Relaxed structures: In0.125Ga0.875As0.3125P0.6875/Al0.4375Ga0.5625As on AlAs0.9375P0.0625(001)

Each layer is strained to the substrate's lattice, and an alloy is one quasirandom cell.

Bulk In0.125Ga0.875As0.3125P0.6875, strained in its (001) plane (5 As, 14 Ga, 2 In and 11 P atoms), relaxed in r2SCAN+rVV10:
32
Lattice="7.9946 0 0 0 7.9946 0 0 0 10.9389" pbc="T T T"
Ga 3.974 7.98 0.616
In 3.942 4.012 0.656
Ga 0.062 4.062 0.715
Ga 0.017 7.932 0.673
As 5.976 0.001 2.05
As 6.071 3.997 2.129
As 2.013 7.977 2.08
P 1.925 4.005 2.16
Ga 1.984 2.023 3.487
Ga 6.007 1.986 3.516
Ga 2.035 5.964 3.458
Ga 5.953 6.01 3.486
P 0.005 1.996 4.846
P 3.991 2.006 4.824
As 0.017 6.004 4.817
P 3.976 5.988 4.804
Ga 3.984 4.016 6.146
Ga 3.975 7.975 6.131
Ga 0.02 0.028 6.173
Ga 0.014 3.976 6.188
P 5.986 4.091 7.442
P 5.997 7.904 7.414
P 1.996 0 7.492
P 2.012 3.996 7.518
Ga 2.027 1.981 8.817
In 5.972 1.99 8.831
Ga 1.99 6.013 8.839
Ga 6.011 6.008 8.838
P 3.996 6.082 10.133
P 3.893 1.91 10.219
P 0.011 5.99 10.218
As 0.101 2.008 10.308

A superlattice of the two layers (10 Al, 33 As, 35 Ga, 3 In and 15 P atoms), relaxed in r2SCAN:
96
Lattice="7.9946 0 0 0 7.9946 0 0 0 33.3952" pbc="T T T"
Ga 4.002 0.016 0.646
Ga 0.001 0.005 0.676
Ga 0.045 3.991 0.718
In 3.96 3.973 0.681
As 2.011 0.021 2.071
As 5.987 0.014 2.084
P 1.92 3.972 2.154
As 6.076 3.982 2.16
Ga 2.025 5.965 3.422
Ga 1.983 2.023 3.519
Ga 5.962 6.008 3.495
Ga 6.005 1.986 3.554
P 3.987 2.005 4.849
As 0.026 6.004 4.818
P 3.965 5.989 4.788
P 0.005 1.995 4.872
Ga 3.978 4.025 6.149
Ga 3.969 7.967 6.137
Ga 0.022 0.022 6.186
Ga 0.016 3.98 6.197
P 5.982 4.095 7.444
P 5.993 7.899 7.419
P 2.011 3.999 7.525
P 1.996 7.991 7.501
Ga 2.026 1.981 8.819
In 5.968 1.991 8.833
Ga 1.988 6.011 8.844
Ga 6.007 6.007 8.841
P 3.992 6.079 10.132
P 3.889 1.911 10.224
P 0.007 5.988 10.215
As 0.101 2.009 10.31
In 3.935 4.016 11.599
Ga 0.014 7.927 11.606
Ga 3.966 7.974 11.551
Ga 0.06 4.066 11.653
As 2.008 7.964 13.018
As 5.971 7.989 12.974
P 1.919 4.02 13.106
As 6.068 4.002 13.06
Ga 1.981 2.02 14.398
Ga 6.005 1.982 14.426
Ga 2.026 5.968 14.432
Ga 5.952 6.013 14.421
P 3.988 2.004 15.722
P 0.003 1.986 15.757
P 3.994 5.989 15.762
As 7.984 6.011 15.794
Ga 3.99 0.01 17.06
Al 0.007 0.053 17.128
Al 7.99 3.947 17.105
Ga 4.001 3.987 17.069
As 2.015 0.017 18.509
As 5.98 0.017 18.497
As 2.007 3.983 18.494
As 5.986 3.98 18.501
Al 2.013 2.005 19.926
Ga 5.978 1.999 19.93
Ga 2.003 5.993 19.894
Ga 5.99 5.996 19.893
As 0.001 1.995 21.321
As 3.995 2 21.345
As -0.001 5.999 21.308
As 3.998 5.996 21.314
Ga 4 4.006 22.735
Ga 7.993 4.002 22.726
Al 0 7.991 22.732
Ga 4 7.988 22.738
As 5.998 0 24.149
As 2.002 4 24.145
As 5.995 3.999 24.145
As 1.998 7.994 24.149
Al 2.006 2.001 25.556
Al 5.992 2.001 25.559
Al 2.004 5.995 25.554
Ga 5.991 5.993 25.558
As 0.001 2.01 26.958
As 4 2.002 26.979
As 0.003 5.987 26.957
As 3.998 5.995 26.98
Al 7.993 7.992 28.342
Al 0.004 4.002 28.381
Ga 4.002 4 28.404
Ga 4.007 7.993 28.401
As 1.972 0 29.768
As 1.993 4.001 29.808
As 6.009 4.001 29.808
As 6.03 7.991 29.787
Al 1.981 1.981 31.192
Ga 6.032 1.992 31.207
Ga 1.985 6.017 31.204
Ga 6.02 6.003 31.22
As 3.999 1.91 32.535
As 3.996 6.075 32.577
As 0.016 2.007 32.659
As 0.013 5.987 32.67
